Relaxed structures: P4/nmm BaZrN2(001) on P42/nmc ZrO2(001)

4 cells of BaZrN2(001) on 5 of ZrO2(001), with [010] along [120]; the film is strained by −3.4% and −3.4% in the plane and +4.3% along its normal. The learned potential PET-MAD placed the film on the substrate, for up to three pairs of terminations. DFT then relaxed up to 6 Å on each side of the interface, with the rest of the substrate held and the rest of the film rigid, and the same atoms of each slab alone.

The interface (24 Ba, 48 N, 70 O and 59 Zr atoms), relaxed in r2SCAN+rVV10:
201
Lattice="3.5958 7.1917 0 -7.1917 3.5958 0 0 0 57.6" pbc="T T F"
O -5.412 3.603 6.6
O -1.817 3.603 6.6
O 1.779 3.603 6.6
O -1.817 7.199 6.6
O 1.779 7.199 6.6
Zr -1.815 1.804 7.547
Zr -5.41 5.4 7.547
Zr -1.815 5.4 7.547
Zr 1.781 5.4 7.547
Zr -1.815 8.995 7.547
O -3.612 1.808 8.485
O -0.016 1.808 8.485
O -3.612 5.404 8.485
O -0.016 5.404 8.485
O -3.612 9 8.485
O -5.41 3.605 9.217
O -1.815 3.605 9.217
O 1.781 3.605 9.217
O -1.815 7.201 9.217
O 1.781 7.201 9.217
Zr -3.615 3.597 10.187
Zr -0.019 3.597 10.187
Zr -3.615 7.193 10.187
Zr -0.019 7.193 10.187
Zr 3.577 7.193 10.187
O -0.006 1.799 11.192
O -3.602 5.395 11.192
O -0.006 5.395 11.192
O -3.602 8.991 11.192
O -0.006 8.991 11.192
O -5.395 3.596 11.797
O -1.799 3.596 11.797
O 1.796 3.596 11.797
O -1.8 7.192 11.797
O 1.796 7.192 11.797
Zr -1.798 1.798 12.806
Zr -5.394 5.394 12.806
Zr -1.798 5.394 12.806
Zr 1.798 5.394 12.806
Zr -1.798 8.99 12.806
O -3.596 1.798 13.847
O 0 1.798 13.847
O -3.596 5.394 13.847
O 0 5.394 13.847
O -3.596 8.99 13.847
O -5.394 3.596 14.366
O -1.798 3.596 14.366
O 1.798 3.596 14.366
O -1.798 7.192 14.366
O 1.798 7.192 14.366
Zr 0 0 15.407
Zr -3.596 3.596 15.407
Zr 0 3.596 15.407
Zr -3.596 7.192 15.407
Zr 0 7.192 15.407
O -3.596 1.798 16.448
O 0 1.798 16.448
O -3.596 5.394 16.448
O 0 5.394 16.448
O -3.596 8.99 16.448
O -5.394 3.596 16.966
O -1.798 3.596 16.966
O 1.798 3.596 16.966
O -1.798 7.192 16.966
O 1.798 7.192 16.966
Zr -1.798 1.798 18.008
Zr -5.394 5.394 18.008
Zr -1.798 5.394 18.008
Zr 1.798 5.394 18.008
Zr -1.798 8.99 18.008
O -3.596 1.801 19.028
O -0.001 1.803 19.03
O -3.597 5.406 19.026
O 0 5.406 19.022
O -3.597 8.999 19.023
O -5.399 3.608 19.612
O -1.802 3.601 19.615
O 1.789 3.6 19.617
O -1.807 7.203 19.615
O 1.791 7.208 19.626
Zr 0.008 0.028 20.618
Zr -3.592 3.599 20.623
Zr 0.002 3.579 20.625
Zr -3.595 7.183 20.624
Zr -0.001 7.217 20.626
O -0.094 1.802 21.619
O -3.656 5.39 21.606
O -0.088 5.394 21.601
O -3.704 9.006 21.602
O -0.127 9.008 21.609
O -5.508 3.627 22.308
O -1.92 3.572 22.314
O 1.715 3.567 22.316
O -1.919 7.201 22.299
O 1.63 7.233 22.338
Zr -1.853 5.386 23.213
Zr 1.686 5.398 23.208
Zr -1.968 9.011 23.219
Zr -1.943 1.816 23.32
Zr -5.481 5.389 23.306
O -0.111 1.807 24.246
O -0.081 5.252 24.21
O -3.628 5.419 24.226
O -0.199 8.978 24.237
O -3.742 9.138 24.214
Ba 0.545 3.696 26.781
Ba 2.812 7.059 26.792
Ba -3.008 5.472 26.964
Ba -0.826 8.884 26.972
N -1.894 2.701 27.374
N -5.526 4.466 27.376
N -0.097 6.279 27.437
N -3.714 8.077 27.438
Zr -1.899 2.683 29.381
Zr -5.522 4.483 29.382
Zr -0.102 6.273 29.419
Zr -3.721 8.082 29.42
N -0.115 1.785 30.215
N -3.71 3.582 30.174
N -1.013 4.47 30.223
N -4.61 6.266 30.213
N -1.912 7.178 30.232
N 0.785 8.091 30.211
N -2.812 9.887 30.223
N 1.684 5.38 30.268
Zr 0.785 3.575 30.996
Zr -2.813 5.374 30.988
Zr 2.582 7.185 30.996
Zr -1.012 8.982 30.988
N 0.784 3.581 33.014
N -2.812 5.379 33.014
N 2.582 7.177 33.014
N -1.014 8.975 33.014
Ba -1.913 2.685 33.28
Ba -5.509 4.483 33.28
Ba -0.116 6.281 33.28
Ba -3.711 8.079 33.28
Ba 0.783 3.584 35.861
Ba -2.813 5.382 35.861
Ba 2.58 7.18 35.861
Ba -1.015 8.978 35.861
N -1.914 2.68 36.126
N -5.51 4.478 36.126
N -0.116 6.276 36.126
N -3.712 8.074 36.126
Zr -1.913 2.681 38.14
Zr -5.509 4.479 38.14
Zr -0.115 6.277 38.14
Zr -3.711 8.075 38.14
N -0.115 1.782 38.932
N -3.711 3.58 38.932
N -1.014 4.479 38.932
N 1.683 5.378 38.932
N -4.61 6.277 38.932
N -1.913 7.176 38.932
N 0.784 8.075 38.932
N -2.812 9.873 38.932
Zr 0.783 3.581 39.726
Zr -2.812 5.379 39.726
Zr 2.581 7.177 39.726
Zr -1.014 8.975 39.726
N 0.784 3.581 41.738
N -2.812 5.379 41.738
N 2.582 7.177 41.738
N -1.014 8.975 41.738
Ba -1.913 2.685 42.005
Ba -5.509 4.483 42.005
Ba -0.116 6.281 42.005
Ba -3.711 8.079 42.005
Ba 0.783 3.584 44.586
Ba -2.813 5.382 44.586
Ba 2.58 7.18 44.586
Ba -1.015 8.978 44.586
N -1.914 2.68 44.851
N -5.51 4.478 44.851
N -0.116 6.276 44.851
N -3.712 8.074 44.851
Zr -1.911 2.681 46.864
Zr -5.507 4.479 46.864
Zr -0.114 6.277 46.864
Zr -3.709 8.075 46.864
N -0.113 1.78 47.639
N -3.709 3.578 47.639
N -1.01 4.475 47.641
N 1.685 5.376 47.639
N -4.605 6.273 47.641
N -1.911 7.173 47.639
N 0.788 8.071 47.641
N -2.808 9.869 47.641
Zr 0.786 3.578 48.443
Zr -2.809 5.376 48.443
Zr 2.584 7.174 48.443
Zr -1.012 8.972 48.443
N 0.786 3.573 50.441
N -2.81 5.371 50.441
N 2.583 7.169 50.441
N -1.012 8.967 50.441
Ba -1.908 2.686 50.915
Ba -5.503 4.484 50.915
Ba -0.11 6.282 50.915
Ba -3.705 8.08 50.915

The strained slab of P4/nmm BaZrN2(001) alone (24 Ba, 48 N and 24 Zr atoms), relaxed in r2SCAN+rVV10:
96
Lattice="3.5958 7.1917 0 -7.1917 3.5958 0 0 0 38.4" pbc="T T F"
Ba 0.773 3.591 7.331
Ba -2.824 5.389 7.327
Ba 2.574 7.185 7.331
Ba -1.021 8.983 7.327
N -1.927 2.684 7.69
N -5.521 4.482 7.69
N -0.129 6.28 7.69
N -3.724 8.077 7.69
Zr -1.926 2.687 9.693
Zr -5.521 4.484 9.693
Zr -0.128 6.283 9.693
Zr -3.723 8.08 9.693
N -0.127 1.788 10.487
N -3.723 3.585 10.488
N -1.026 4.485 10.488
N 1.671 5.383 10.487
N -4.622 6.283 10.488
N -1.925 7.181 10.489
N 0.772 8.081 10.488
N -2.824 9.878 10.488
Zr 0.771 3.586 11.276
Zr -2.824 5.383 11.276
Zr 2.569 7.181 11.276
Zr -1.026 8.979 11.276
N 0.771 3.585 13.289
N -2.825 5.383 13.289
N 2.569 7.181 13.289
N -1.027 8.978 13.289
Ba -1.926 2.688 13.555
Ba -5.522 4.486 13.555
Ba -0.128 6.284 13.555
Ba -3.724 8.082 13.555
Ba 0.77 3.587 16.136
Ba -2.826 5.385 16.136
Ba 2.568 7.183 16.136
Ba -1.028 8.981 16.136
N -1.926 2.684 16.401
N -5.522 4.481 16.401
N -0.128 6.279 16.401
N -3.724 8.077 16.401
Zr -1.926 2.684 18.415
Zr -5.521 4.482 18.415
Zr -0.128 6.28 18.415
Zr -3.724 8.078 18.415
N -0.127 1.785 19.207
N -3.723 3.583 19.207
N -1.026 4.482 19.206
N 1.671 5.381 19.207
N -4.622 6.28 19.206
N -1.925 7.179 19.207
N 0.772 8.078 19.206
N -2.824 9.876 19.206
Zr 0.771 3.584 20
Zr -2.825 5.382 20
Zr 2.569 7.18 20
Zr -1.027 8.978 20
N 0.771 3.585 22.013
N -2.825 5.383 22.013
N 2.569 7.181 22.013
N -1.027 8.978 22.013
Ba -1.926 2.688 22.28
Ba -5.522 4.486 22.28
Ba -0.128 6.284 22.28
Ba -3.724 8.082 22.28
Ba 0.77 3.587 24.861
Ba -2.826 5.385 24.861
Ba 2.568 7.183 24.861
Ba -1.028 8.981 24.861
N -1.926 2.684 25.126
N -5.522 4.481 25.126
N -0.128 6.279 25.126
N -3.724 8.077 25.126
Zr -1.924 2.684 27.139
Zr -5.52 4.482 27.139
Zr -0.126 6.28 27.139
Zr -3.722 8.078 27.139
N -0.125 1.783 27.914
N -3.721 3.581 27.914
N -1.022 4.478 27.916
N 1.672 5.379 27.914
N -4.618 6.276 27.916
N -1.923 7.177 27.914
N 0.776 8.074 27.916
N -2.82 9.872 27.916
Zr 0.774 3.582 28.718
Zr -2.822 5.379 28.718
Zr 2.572 7.177 28.718
Zr -1.024 8.975 28.718
N 0.773 3.576 30.715
N -2.823 5.374 30.715
N 2.571 7.172 30.715
N -1.025 8.97 30.715
Ba -1.92 2.689 31.19
Ba -5.516 4.487 31.19
Ba -0.122 6.285 31.19
Ba -3.718 8.083 31.19
